Relaxed structures from a DFT study of Gd on Al's site in InAl7N8 (Cm)

They can include metastable forms and reference structures, such as a clean host or a free molecule. Learned potentials proposed many of the starting structures, and made any amorphous part.

A periodic cell (Al27GdIn4N32), relaxed in r2SCAN:
64
Lattice="-5.0701 6.3149 5.4776 5.0701 6.3149 -5.4776 -5.1002 6.3149 -5.4806" pbc="T T T"
Al 0.055 11.016 -8.213
N -0.741 9.499 -7.44
Al -2.638 9.415 -7.328
Gd -2.544 12.636 -7.329
N -0.291 12.635 -7.276
Al -2.638 15.862 -7.327
N -3 6.323 -5.479
In 5.061 6.318 -5.48
N -3.171 9.489 -5.46
In -0.006 9.495 -5.487
N 2.102 9.528 -5.504
N -3.171 15.784 -5.46
Al -0.034 6.32 -5.444
N 1.92 6.322 -5.428
Al -5.121 9.48 -5.44
Al -5.122 15.797 -5.44
N -3.07 12.637 -5.197
Al -2.545 7.902 -4.558
Al 2.526 7.965 -4.573
N -0.689 7.795 -4.509
N -5.757 8.008 -4.451
N -0.663 11.175 -4.456
N -5.757 17.269 -4.451
N -5.757 10.927 -4.446
Al -2.554 11.038 -4.446
Al -2.556 14.235 -4.444
N -5.757 14.347 -4.449
N 1.781 4.505 -2.87
N 1.781 8.14 -2.867
Al -0.074 4.699 -2.764
Al -0.074 7.942 -2.764
N -3.121 4.707 -2.746
Al -5.015 7.94 -2.734
N -3.121 7.939 -2.748
Al -5.104 11.033 -2.709
N -3.198 11.021 -2.657
Al -0.016 11.088 -2.711
Al -5.104 14.24 -2.712
N -3.198 14.252 -2.654
N -0.666 6.32 -1.982
N -5.812 9.458 -1.963
N -0.735 12.639 -1.955
N -0.597 3.136 -1.8
Al -2.492 3.17 -1.822
Al -2.614 6.323 -1.837
Al -2.49 9.474 -1.824
N -0.594 9.507 -1.801
Al -7.581 12.639 -1.82
N -5.661 12.637 -1.817
Al -2.618 12.636 -1.81
N -3.087 6.321 0.048
In -0.05 6.322 0.026
N -2.969 9.43 -0.029
In -5.075 9.46 -0.011
Al -5.02 6.323 0.074
Al -2.543 10.992 0.901
Al -7.619 11.059 0.92
Al -2.523 4.744 0.97
N -5.736 7.785 1.02
Al -2.524 7.9 0.968
N -5.761 11.161 0.969
N -3.175 4.811 2.767
N -3.175 7.836 2.766
Al -5.085 7.874 2.763

A periodic cell (Al27GdIn4N32, charge +2), relaxed in r2SCAN:
64
Lattice="-5.0701 6.3149 5.4776 5.0701 6.3149 -5.4776 -5.1002 6.3149 -5.4806" pbc="T T T"
Al 0.119 10.974 -8.17
Gd -2.232 12.681 -7.933
N -0.767 9.503 -7.421
N -0.101 12.644 -7.269
Al -2.648 9.381 -7.137
N -3.149 11.89 -6.092
In -5.048 6.375 -5.464
In -0.032 9.496 -5.451
N 2.061 9.594 -5.525
N -3.169 15.828 -5.468
Al -0.033 6.314 -5.421
N 1.93 6.354 -5.447
Al -5.132 9.441 -5.406
Al -5.111 15.806 -5.439
N -3.205 9.261 -5.34
Al 2.472 8.073 -4.618
Al -2.575 10.87 -4.577
Al -2.5 7.799 -4.487
N -0.655 7.774 -4.484
N -5.744 10.945 -4.467
N -0.723 11.184 -4.45
N -5.699 14.335 -4.46
N -5.828 7.979 -4.377
Al -2.511 14.488 -4.385
N -5.802 17.31 -4.392
N 1.738 8.195 -2.884
N -3.094 4.676 -2.755
Al -0.1 7.936 -2.717
Al -4.944 8.004 -2.716
N -3.102 7.954 -2.727
Al -5.115 11.058 -2.726
N -3.197 11.061 -2.749
Al -0.016 11.099 -2.718
Al -5.137 14.234 -2.694
N -3.225 14.242 -2.707
Al -0.197 4.762 -2.558
N 1.568 4.71 -1.87
N -0.83 6.388 -1.933
N -5.805 9.481 -1.946
Al -2.482 9.483 -1.889
Al -7.711 9.569 -1.874
N -0.722 12.64 -1.926
Al -2.597 12.653 -1.896
N -0.652 3.082 -1.768
Al -2.509 3.168 -1.808
Al -2.737 6.345 -1.774
N -0.602 9.55 -1.771
N -5.664 12.642 -1.795
Al -7.586 12.653 -1.822
N -2.973 9.426 -0.05
In 0.017 6.326 -0.037
In -5.078 9.458 0.003
N -8.03 12.585 0.011
Al -5.038 6.303 0.082
N -3.118 6.356 0.119
Al -2.419 11.035 0.489
Al -2.515 4.791 0.972
N -5.806 7.761 1.01
Al -2.491 7.903 0.98
Al -7.542 11.075 0.956
N -5.65 11.148 1.077
N -3.176 4.838 2.763
Al -5.096 7.877 2.779
N -3.179 7.916 2.769

A periodic cell (Al27GdIn4N32, charge -2), relaxed in r2SCAN:
64
Lattice="-5.0701 6.3149 5.4776 5.0701 6.3149 -5.4776 -5.1002 6.3149 -5.4806" pbc="T T T"
Al -0.021 10.984 -8.227
N -0.776 9.468 -7.444
Al -2.663 9.416 -7.322
Gd -2.636 12.628 -7.287
N -0.285 12.629 -7.284
Al -2.664 15.843 -7.322
N -3.01 6.315 -5.456
In 5.05 6.315 -5.466
In 0.011 9.472 -5.504
N 2.109 9.539 -5.5
Al -0.042 6.315 -5.425
N 1.919 6.315 -5.433
Al -5.122 9.545 -5.448
N -3.165 9.488 -5.449
Al -0.057 12.63 -5.364
Al -5.123 15.715 -5.448
N -3.165 15.772 -5.448
N -2.758 12.631 -5.076
Al 2.516 7.969 -4.579
N -0.684 7.803 -4.516
Al -2.546 7.891 -4.523
N -5.772 8.031 -4.483
N -5.766 10.99 -4.451
N -5.764 14.267 -4.454
N -5.772 17.228 -4.484
Al -2.506 11.009 -4.401
N -0.615 11.104 -4.416
Al -2.505 14.251 -4.4
N 1.768 4.493 -2.891
N 1.767 8.136 -2.89
N -3.234 4.631 -2.764
N -3.234 7.999 -2.764
Al -0.117 4.772 -2.702
Al -0.118 7.86 -2.706
Al -5.092 7.961 -2.749
Al -5.118 11.049 -2.724
Al -0.004 11.058 -2.687
Al -5.118 14.21 -2.726
N -3.212 11.011 -2.628
N -3.212 14.249 -2.628
N -1.074 6.317 -2.237
N -5.846 9.476 -1.964
N -0.731 12.63 -1.951
Al -2.851 6.315 -1.87
N -0.616 3.138 -1.796
Al -2.51 3.176 -1.817
Al -2.511 9.454 -1.817
N -0.616 9.492 -1.797
Al -7.584 12.63 -1.795
N -5.671 12.63 -1.793
Al -2.62 12.63 -1.818
In 0.051 6.311 -0.195
N -2.96 9.405 -0.022
In -5.059 9.474 -0.025
N -3.182 6.315 0.064
Al -2.554 10.975 0.898
Al -2.531 4.775 0.965
Al -2.53 7.854 0.964
Al -7.616 11.054 0.954
N -5.753 11.142 0.963
N -5.684 7.841 1.062
N -3.173 4.807 2.79
N -3.173 7.822 2.79
Al -5.074 7.887 2.791

A periodic cell (Al27GdIn4N32, charge -1, atomic moments summing to 0.6 μB), relaxed in r2SCAN:
64
Lattice="-5.0701 6.3149 5.4776 5.0701 6.3149 -5.4776 -5.1002 6.3149 -5.4806" pbc="T T T"
Al 0.02 11.012 -8.218
N -0.75 9.488 -7.447
Al -2.642 9.42 -7.329
Gd -2.608 12.635 -7.299
N -0.316 12.636 -7.274
Al -2.642 15.853 -7.328
N -2.996 6.322 -5.471
N -3.157 9.493 -5.456
In 0.013 9.488 -5.5
N 2.117 9.54 -5.5
N -3.157 15.782 -5.455
Al -0.029 6.321 -5.436
N 1.928 6.322 -5.432
Al -5.112 9.521 -5.446
Al -5.112 15.754 -5.446
N -2.933 12.638 -5.1
Al 2.532 7.971 -4.577
N -0.684 7.804 -4.516
Al -2.544 7.902 -4.547
N -5.753 8.026 -4.47
N -5.749 14.304 -4.454
N -5.752 17.248 -4.47
N -5.751 10.967 -4.449
Al -2.523 11.028 -4.415
N -0.633 11.151 -4.442
Al -2.522 14.248 -4.414
N 1.783 4.507 -2.882
N 1.781 8.136 -2.88
N -3.168 4.686 -2.753
N -3.169 7.959 -2.754
Al -0.084 4.725 -2.744
Al -5.051 7.945 -2.739
Al -0.087 7.922 -2.748
Al -5.103 11.044 -2.718
Al -0.004 11.079 -2.704
Al -5.103 14.228 -2.72
N -3.198 11.012 -2.636
N -3.197 14.263 -2.636
N -0.839 6.325 -2.097
N -5.82 9.469 -1.967
N -0.728 12.637 -1.956
Al -2.698 6.323 -1.853
N -0.599 3.138 -1.802
Al -2.494 3.18 -1.818
Al -2.494 9.465 -1.819
N -0.599 9.507 -1.803
Al -7.574 12.637 -1.811
N -5.657 12.637 -1.805
Al -2.614 12.637 -1.816
In 0.036 6.317 -0.084
In -0.007 0.007 0.001
N -2.951 9.419 -0.024
In -5.056 9.471 -0.02
Al -5.049 6.322 0.085
N -3.119 6.322 0.051
Al -2.537 10.988 0.899
Al -7.613 11.058 0.931
Al -2.514 4.765 0.967
N -5.702 7.809 1.036
Al -2.512 7.879 0.966
N -5.753 11.155 0.964
N -3.166 4.811 2.777
N -3.165 7.832 2.776
Al -5.073 7.88 2.774

A periodic cell (Al27GdIn4N32, charge +1, atomic moments summing to 0.8 μB), relaxed in r2SCAN:
64
Lattice="-5.0701 6.3149 5.4776 5.0701 6.3149 -5.4776 -5.1002 6.3149 -5.4806" pbc="T T T"
Al 0.051 11.015 -8.221
N -0.74 9.5 -7.443
Al -2.637 9.418 -7.328
Gd -2.544 12.64 -7.297
N -0.291 12.636 -7.273
Al -2.639 15.858 -7.33
N -2.999 6.322 -5.487
In 5.06 6.322 -5.485
N -3.17 9.489 -5.461
In -0.008 9.49 -5.49
N 2.106 9.532 -5.498
Al -5.117 15.809 -5.451
N -3.17 15.783 -5.464
Al -0.036 6.322 -5.448
N 1.916 6.321 -5.427
Al -5.116 9.463 -5.45
N -3.092 12.637 -5.124
Al -2.548 7.897 -4.56
Al 2.525 7.955 -4.576
N -0.689 7.799 -4.515
N -5.758 8.003 -4.458
N -5.742 10.919 -4.452
N -0.672 11.179 -4.471
N -5.741 14.353 -4.452
N -5.756 17.269 -4.458
Al -2.563 11.004 -4.419
Al -2.56 14.269 -4.418
N 1.792 4.53 -2.858
N 1.788 8.118 -2.863
Al -0.07 4.701 -2.772
Al -0.073 7.947 -2.774
N -3.124 4.708 -2.75
Al -5.018 7.943 -2.745
N -3.124 7.936 -2.749
Al -5.103 11.033 -2.702
Al -0.023 11.088 -2.716
Al -5.102 14.238 -2.701
N -3.2 11.016 -2.641
N -3.199 14.256 -2.641
N -0.656 6.324 -1.982
N -5.813 9.456 -1.966
N -0.735 12.638 -1.96
Al -2.606 6.322 -1.853
N -0.592 3.14 -1.806
Al -2.488 3.177 -1.821
Al -2.49 9.468 -1.818
N -0.594 9.506 -1.807
Al -7.587 12.637 -1.826
N -5.665 12.636 -1.823
Al -2.62 12.636 -1.802
N -3.073 6.322 0.037
In -0.089 6.32 0.017
N -2.966 9.429 -0.018
In -5.08 9.467 -0.014
Al -5 6.322 0.074
Al -2.543 11.003 0.905
Al -7.617 11.06 0.917
Al -2.522 4.745 0.967
N -5.741 7.779 1.007
Al -2.524 7.9 0.967
N -5.758 11.161 0.965
N -3.176 4.805 2.756
N -3.174 7.842 2.757
Al -5.091 7.873 2.761

A periodic cell (Al27GdIn4N32), relaxed in r2SCAN:
64
Lattice="-5.0701 6.3149 5.4776 5.0701 6.3149 -5.4776 -5.1002 6.3149 -5.4806" pbc="T T T"
Al -0.034 11.038 -8.201
Al -2.643 9.534 -7.362
N -0.744 9.473 -7.443
Al -2.521 12.628 -7.291
N -0.621 12.601 -7.272
Al -2.633 15.791 -7.288
N -3.288 9.742 -5.611
In 0.056 9.499 -5.514
N 2.161 9.469 -5.491
In -5.093 12.635 -5.484
N -2.992 12.683 -5.472
Al -0.043 12.621 -5.428
N -3.185 15.741 -5.445
Al -5.124 15.773 -5.429
Al -2.57 11.12 -4.551
N -0.397 7.77 -4.476
Gd -2.614 7.923 -4.508
Al 2.56 7.891 -4.526
N -5.671 8.014 -4.461
N -5.776 10.965 -4.455
N -0.691 11.141 -4.475
Al -2.546 14.213 -4.52
N -5.771 14.311 -4.462
N -5.751 17.244 -4.457
N 1.882 4.804 -2.753
N -3.188 4.729 -2.713
Al -0.029 4.772 -2.742
Al 0.058 7.87 -2.698
N 1.958 7.876 -2.699
Al -5.106 11.027 -2.726
N -3.187 11.012 -2.721
Al -0.031 11.05 -2.736
Al -5.114 14.222 -2.726
N -3.198 14.225 -2.718
Al -5.159 7.912 -2.642
N -3.3 7.915 -2.387
N -0.734 6.328 -1.961
N -0.727 12.624 -1.997
N -0.601 3.164 -1.858
N -5.833 9.499 -1.937
Al -7.592 12.571 -1.886
Al -2.603 12.626 -1.854
Al -2.501 3.154 -1.85
N -0.586 9.459 -1.808
N -5.66 12.625 -1.823
Al -2.625 6.297 -1.737
Al -2.512 9.485 -1.732
N -8.121 12.391 -0.135
Al -0.074 3.222 -0.008
In -5.065 9.47 0
Al -5.029 12.599 0.013
N -3.086 12.614 -0.003
In -0.036 12.595 -0.039
N -3.169 6.286 0.09
N -2.966 9.491 0.079
Al -7.625 10.98 0.937
Al -2.536 4.719 0.965
N -5.737 7.783 1.01
Al -2.543 7.888 0.976
Al -2.518 11.066 0.964
N -5.747 11.167 0.997
N -3.198 4.709 2.729
Al -5.087 7.876 2.749
N -3.173 7.876 2.787

A periodic cell (Al27GdIn4N32, charge +2), relaxed in r2SCAN:
64
Lattice="-5.0701 6.3149 5.4776 5.0701 6.3149 -5.4776 -5.1002 6.3149 -5.4806" pbc="T T T"
Al -0.032 11.042 -8.177
Al -2.646 9.535 -7.363
N -0.75 9.48 -7.427
Al -2.524 12.633 -7.289
N -0.62 12.615 -7.273
Al -2.633 15.793 -7.287
N -3.297 9.744 -5.585
In 0.045 9.521 -5.506
N 2.151 9.466 -5.483
N -2.998 12.685 -5.47
Al -0.047 12.638 -5.431
N -3.19 15.737 -5.449
Al -5.117 15.767 -5.437
Gd -2.599 7.898 -4.56
N -0.373 7.763 -4.47
Al 2.542 7.892 -4.512
N -5.689 8.01 -4.469
N -5.784 10.964 -4.457
Al -2.579 11.132 -4.529
N -0.696 11.156 -4.468
Al -2.551 14.216 -4.509
N -5.773 14.321 -4.453
N -5.758 17.235 -4.438
N -3.192 4.731 -2.708
Al -0.04 4.781 -2.73
N 1.87 4.805 -2.736
Al -5.159 7.917 -2.65
Al 0.053 7.878 -2.671
N 1.953 7.88 -2.696
Al -5.116 11.036 -2.721
N -3.189 11.029 -2.713
Al -0.032 11.048 -2.728
Al -5.117 14.23 -2.715
N -3.204 14.229 -2.712
N -3.285 7.929 -2.446
N -0.738 6.336 -1.953
N -0.724 12.633 -1.997
Al -2.512 3.155 -1.851
N -0.61 3.172 -1.852
N -5.828 9.503 -1.941
Al -7.596 12.568 -1.913
Al -2.609 12.643 -1.85
N -0.59 9.469 -1.801
N -5.671 12.631 -1.81
Al -2.627 6.305 -1.746
Al -2.515 9.495 -1.744
N -8.155 12.335 -0.148
Al -0.091 3.225 -0.016
In -0.004 6.327 0.004
In -5.08 9.475 -0.004
Al -5.007 12.589 -0.001
N -3.077 12.619 0.004
In -0.077 12.589 -0.035
N -3.176 6.304 0.08
N -2.966 9.499 0.077
Al -2.552 4.737 0.961
N -5.741 7.795 1.013
Al -2.55 7.89 0.98
Al -7.633 10.949 0.961
Al -2.536 11.072 0.981
N -5.756 11.187 0.997
N -3.204 4.704 2.725
Al -5.088 7.891 2.748
N -3.174 7.88 2.798

A periodic cell (Al27GdIn4N32, charge -2), relaxed in r2SCAN:
64
Lattice="-5.0701 6.3149 5.4776 5.0701 6.3149 -5.4776 -5.1002 6.3149 -5.4806" pbc="T T T"
Al -0.038 11.065 -8.237
N -0.737 9.479 -7.472
Al -2.632 9.519 -7.36
Al -2.526 12.632 -7.265
Al -2.639 15.81 -7.264
N -0.628 12.601 -7.244
N -3.295 9.737 -5.61
In -5.022 6.399 -5.507
In -0.013 9.456 -5.514
N 2.081 9.476 -5.496
In -5.094 12.625 -5.451
Al -0.036 12.603 -5.412
N -2.992 12.677 -5.443
Al -5.13 15.828 -5.435
N -3.184 15.752 -5.421
Gd -2.717 7.854 -4.544
Al 2.427 7.871 -4.511
N -5.794 10.937 -4.478
Al -2.564 11.1 -4.54
N -0.689 11.129 -4.474
Al -2.527 14.212 -4.502
N -5.754 14.343 -4.497
N -5.78 17.291 -4.483
N -0.425 7.765 -4.435
N -5.897 8.089 -4.355
Al -5.09 11.002 -2.762
Al -5.076 14.248 -2.773
N -3.182 4.729 -2.717
Al 0.022 4.724 -2.652
N 1.919 4.802 -2.717
Al 0.022 7.859 -2.679
N -3.189 10.975 -2.734
Al -0.06 11.058 -2.715
N -3.18 14.248 -2.723
Al -5.211 7.914 -2.642
N 1.909 7.875 -2.634
N -3.329 7.903 -2.372
N -5.548 12.635 -2.011
N -0.82 12.588 -1.993
N -0.736 6.299 -1.929
N -5.837 9.518 -1.898
Al -7.499 12.569 -1.928
N -0.615 3.131 -1.807
Al -2.511 3.154 -1.831
N -0.592 9.457 -1.803
Al -2.676 12.615 -1.815
Al -2.631 6.29 -1.738
Al -2.511 9.472 -1.745
N -7.275 12.31 -0.18
Al -0.109 3.141 0.025
In -5.016 9.409 0.009
Al -5.33 12.524 0.001
N -3.209 12.605 0.003
N -3.16 6.284 0.096
N -2.932 9.489 0.07
Al -2.551 11.106 0.947
Al -2.556 4.695 0.965
N -5.722 7.747 1.04
Al -2.521 7.897 0.969
Al -7.495 10.943 0.962
N -5.613 10.997 1.13
N -3.216 4.718 2.736
Al -5.09 7.829 2.817
N -3.154 7.87 2.765

A periodic cell (Al27GdIn4N32, charge +1, atomic moments summing to 0.8 μB), relaxed in r2SCAN:
64
Lattice="-5.0701 6.3149 5.4776 5.0701 6.3149 -5.4776 -5.1002 6.3149 -5.4806" pbc="T T T"
Al -0.024 11.038 -8.186
Al -2.636 9.529 -7.361
N -0.74 9.475 -7.435
Al -2.51 12.627 -7.29
N -0.606 12.609 -7.274
Al -2.619 15.787 -7.291
N -3.284 9.737 -5.59
In 0.058 9.511 -5.511
N 2.159 9.467 -5.485
In -5.087 12.636 -5.478
N -2.986 12.677 -5.474
Al -0.037 12.629 -5.427
N -3.178 15.731 -5.45
Al -5.112 15.761 -5.435
Gd -2.6 7.896 -4.557
N -0.381 7.761 -4.474
Al 2.557 7.894 -4.517
N -5.676 8.012 -4.463
N -5.771 10.966 -4.454
Al -2.565 11.125 -4.536
N -0.686 11.146 -4.472
Al -2.539 14.204 -4.516
N -5.765 14.313 -4.456
N -5.74 17.234 -4.448
N -3.181 4.726 -2.71
Al -0.025 4.777 -2.734
N 1.886 4.798 -2.745
Al 0.067 7.87 -2.682
N 1.965 7.875 -2.696
Al -5.099 11.03 -2.725
N -3.179 11.024 -2.714
Al -0.022 11.045 -2.736
Al -5.106 14.225 -2.723
N -3.191 14.226 -2.715
Al -5.142 7.914 -2.648
N -3.272 7.924 -2.435
N -0.728 6.331 -1.96
N -0.711 12.627 -1.999
N -0.596 3.169 -1.854
N -5.817 9.498 -1.939
Al -7.582 12.564 -1.912
Al -2.593 12.635 -1.853
Al -2.497 3.151 -1.845
N -0.577 9.461 -1.808
N -5.658 12.628 -1.811
Al -2.615 6.301 -1.744
Al -2.502 9.491 -1.742
N -8.142 12.331 -0.152
Al -0.079 3.226 -0.008
In -5.062 9.471 -0.001
Al -4.999 12.59 0.004
N -3.067 12.616 0.002
In -0.069 12.596 -0.032
N -3.164 6.295 0.082
N -2.956 9.495 0.077
Al -2.532 4.727 0.961
N -5.73 7.788 1.013
Al -2.536 7.888 0.976
Al -7.621 10.945 0.956
Al -2.516 11.066 0.972
N -5.747 11.182 0.996
N -3.193 4.703 2.727
Al -5.078 7.885 2.748
N -3.164 7.873 2.793

A periodic cell (Al27GdIn4N32), relaxed in r2SCAN:
64
Lattice="-5.0701 6.3149 5.4776 5.0701 6.3149 -5.4776 -5.1002 6.3149 -5.4806" pbc="T T T"
Al -0.043 10.971 -8.183
N -0.753 9.423 -7.454
Al -2.629 9.457 -7.322
Al -2.564 12.556 -7.259
Al -2.696 15.852 -7.264
N -0.696 12.366 -7.14
N -2.962 6.326 -5.477
Al -0.036 6.316 -5.46
N -3.169 9.464 -5.461
In -0.027 9.503 -5.513
N 2.066 9.505 -5.496
In -5.104 12.631 -5.454
N -3.013 12.622 -5.434
Al -0.047 12.567 -5.391
Al -5.122 15.792 -5.411
N -3.197 15.794 -5.413
Al 2.472 7.897 -4.599
N -0.591 7.794 -4.481
Al -2.462 7.896 -4.544
N -5.754 10.92 -4.46
Al -2.567 11.04 -4.51
Al -2.556 14.207 -4.525
N -5.77 14.322 -4.463
N -5.756 17.275 -4.457
N -0.701 11.124 -4.419
N -3.191 4.735 -2.714
N 1.88 4.728 -2.728
Al -0.012 4.761 -2.738
Gd -5.163 7.919 -2.711
N -2.916 7.92 -2.716
Al 0.009 7.877 -2.717
N 1.976 7.874 -2.707
N -3.2 11.02 -2.702
Al -5.117 11.113 -2.708
Al -0.019 11.072 -2.717
Al -5.098 14.226 -2.733
N -3.186 14.228 -2.717
N -0.736 12.627 -1.992
N -0.595 3.178 -1.878
N -0.654 6.305 -1.94
Al -2.509 3.166 -1.838
Al -2.53 6.3 -1.818
Al -2.425 9.492 -1.811
N -0.513 9.486 -1.786
N -5.933 9.749 -1.809
Al -7.586 12.643 -1.839
Al -2.613 12.628 -1.833
N -5.673 12.685 -1.824
Al -0.027 3.185 -0.051
N -3.151 6.315 0.022
N -2.953 9.474 0.005
N -3.177 12.606 0.006
In -5.065 9.512 0.05
N -0.761 1.698 0.718
Al -2.54 4.73 0.955
N -5.743 7.776 0.985
Al -2.543 7.892 0.955
Al -7.619 11.061 0.958
Al -2.534 11.059 0.954
N -5.752 11.197 1.025
N -3.201 4.789 2.749
Al -5.106 7.876 2.738
N -3.197 7.874 2.755
In -5.041 6.287 5.414

A periodic cell (Al27GdIn4N32, charge +2), relaxed in r2SCAN:
64
Lattice="-5.0701 6.3149 5.4776 5.0701 6.3149 -5.4776 -5.1002 6.3149 -5.4806" pbc="T T T"
Al -0.024 10.95 -8.195
N -0.752 9.42 -7.436
Al -2.633 9.458 -7.325
Al -2.602 12.547 -7.265
Al -2.721 15.872 -7.261
N -0.709 12.327 -7.118
N -2.963 6.334 -5.481
Al -0.025 6.327 -5.483
N -3.163 9.475 -5.467
In -0.033 9.498 -5.505
N 2.064 9.505 -5.494
N -3.019 12.62 -5.433
Al -0.019 12.566 -5.37
Al -5.121 15.795 -5.418
N -3.191 15.802 -5.417
Al 2.451 7.902 -4.6
N -0.601 7.785 -4.465
Al -2.492 7.902 -4.537
N -5.751 10.905 -4.456
Al -2.569 11.035 -4.505
Al -2.565 14.22 -4.52
N -5.763 14.321 -4.466
N -5.756 17.283 -4.455
N -0.699 11.117 -4.406
Al -0.016 4.762 -2.752
N -3.186 4.742 -2.716
N 1.878 4.729 -2.735
Gd -5.243 7.882 -2.688
N -2.992 7.927 -2.719
Al 0.017 7.895 -2.709
N 2 7.882 -2.702
N -3.188 11.034 -2.702
Al -5.088 11.145 -2.717
Al -0.019 11.073 -2.701
Al -5.086 14.228 -2.737
N -3.182 14.237 -2.717
N -0.658 6.317 -1.954
N -0.732 12.645 -1.98
N -0.594 3.188 -1.887
Al -2.509 3.172 -1.844
Al -2.551 6.316 -1.826
Al -2.439 9.488 -1.818
N -0.518 9.486 -1.786
N -5.922 9.775 -1.822
Al -2.615 12.642 -1.829
Al -7.588 12.657 -1.842
N -5.671 12.692 -1.828
Al -0.002 3.197 -0.078
N -3.146 6.317 0.02
In -0.027 6.325 0.009
In -5.046 9.503 0.05
N -2.951 9.479 0
N -3.169 12.618 0.007
N -0.758 1.721 0.721
Al -2.534 11.063 0.947
Al -2.557 4.739 0.959
N -5.749 7.778 0.974
Al -2.541 7.898 0.952
Al -7.63 11.071 0.952
N -5.753 11.204 0.995
Al -5.099 7.889 2.736
N -3.193 7.882 2.747
N -3.201 4.799 2.752
In -5.028 6.291 5.426

A periodic cell (Al27GdIn4N32, charge -2), relaxed in r2SCAN:
64
Lattice="-5.0701 6.3149 5.4776 5.0701 6.3149 -5.4776 -5.1002 6.3149 -5.4806" pbc="T T T"
Al 0.005 11.015 -8.13
N -0.743 9.447 -7.442
Al -2.622 9.469 -7.327
Al -2.863 15.87 -7.256
Al -2.567 12.571 -7.246
N -0.701 12.394 -7.106
N 1.898 6.299 -5.451
N -3.158 9.47 -5.465
In -0.039 9.521 -5.487
N 2.056 9.511 -5.476
N -3.04 12.629 -5.437
Al -0.05 12.668 -5.368
N -3.332 15.795 -5.398
Al -2.453 7.881 -4.556
Al 2.485 7.907 -4.584
N -0.585 7.771 -4.514
N -5.754 10.932 -4.473
Al -2.579 11.063 -4.506
Al -2.636 14.238 -4.512
N -0.718 11.166 -4.44
N -5.725 14.242 -4.394
N -5.665 17.415 -4.361
Al -0.013 4.735 -2.779
N -2.903 7.893 -2.762
N -3.152 4.725 -2.698
N 1.885 4.74 -2.717
Al -0.012 7.87 -2.745
N 1.94 7.851 -2.716
N -3.224 11.031 -2.705
Al -5.165 11.105 -2.694
Al -0.068 11.092 -2.73
Al -5.085 14.225 -2.692
N -3.197 14.237 -2.663
Gd -5.189 7.998 -2.614
N -0.657 6.289 -1.976
N -0.588 3.191 -1.852
N -0.501 9.478 -1.872
N -6.169 9.827 -1.891
Al -7.59 12.635 -1.853
N -0.749 12.628 -1.946
Al -2.498 3.168 -1.812
Al -2.532 6.309 -1.828
Al -2.495 9.463 -1.774
Al -2.621 12.625 -1.813
N -5.677 12.689 -1.81
In -4.956 9.385 -0.106
Al -0.018 3.197 -0.037
N -3.126 6.32 0.029
In -0.018 6.312 -0.004
N -7.994 12.626 -0.014
Al -5.107 12.579 0.016
In -10.092 12.661 -0.043
Al -0.285 9.509 0.099
N -2.355 9.551 0.072
N -0.753 1.733 0.731
Al -7.615 11.007 0.926
Al -2.542 4.739 0.971
Al -2.511 7.918 0.953
N -5.727 11.103 0.976
Al -2.439 11.121 0.998
N -5.867 7.774 1.076
N -3.276 4.843 2.719
Al -5.135 7.885 2.751
N -3.207 7.891 2.758

A periodic cell (Al27GdIn4N32, charge -1, atomic moments summing to 0.6 μB), relaxed in r2SCAN:
64
Lattice="-5.0701 6.3149 5.4776 5.0701 6.3149 -5.4776 -5.1002 6.3149 -5.4806" pbc="T T T"
Al -0.032 10.988 -8.169
N -0.752 9.437 -7.447
Al -2.628 9.471 -7.317
Al -2.747 15.866 -7.266
Al -2.576 12.566 -7.249
N -0.717 12.365 -7.138
N -2.939 6.319 -5.476
N 1.897 6.306 -5.456
N -3.16 9.476 -5.457
In -0.036 9.53 -5.499
N 2.059 9.518 -5.481
N -3.033 12.639 -5.428
Al -5.167 15.809 -5.405
N -3.235 15.795 -5.408
Al 2.477 7.912 -4.588
N -0.589 7.787 -4.503
Al -2.459 7.896 -4.547
N -5.751 10.943 -4.472
Al -2.567 11.062 -4.506
Al -2.59 14.222 -4.496
N -0.702 11.171 -4.432
N -5.76 14.321 -4.447
N -5.735 17.307 -4.43
Al -0.013 4.743 -2.767
N -3.178 4.737 -2.712
N 1.878 4.739 -2.715
Gd -5.172 7.935 -2.663
N -2.909 7.918 -2.737
Al -0.012 7.88 -2.733
N 1.947 7.875 -2.704
N -3.209 11.029 -2.694
Al -5.135 11.124 -2.714
Al -0.045 11.093 -2.721
Al -5.102 14.235 -2.717
N -3.204 14.24 -2.68
N -0.657 6.297 -1.969
N -0.594 3.196 -1.852
N -6.027 9.804 -1.866
N -0.74 12.625 -1.944
Al -2.506 3.176 -1.819
Al -2.533 6.313 -1.82
Al -2.447 9.483 -1.792
N -0.518 9.492 -1.8
Al -7.587 12.639 -1.84
Al -2.615 12.635 -1.812
N -5.675 12.696 -1.825
Al -0.022 3.198 -0.034
N -3.12 6.318 0.034
In -0.021 6.33 0.004
In -5.01 9.383 -0.038
N -2.829 9.523 0.05
In -10.118 12.628 -0.028
Al -5.103 12.605 0.014
Al -5.111 6.351 0.079
N -0.764 1.723 0.719
Al -7.592 11.037 0.945
Al -2.539 4.741 0.969
Al -2.537 7.91 0.964
N -5.716 11.124 0.979
Al -2.513 11.089 0.979
N -5.819 7.771 1.097
N -3.24 4.811 2.744
Al -5.12 7.884 2.783
N -3.201 7.883 2.771
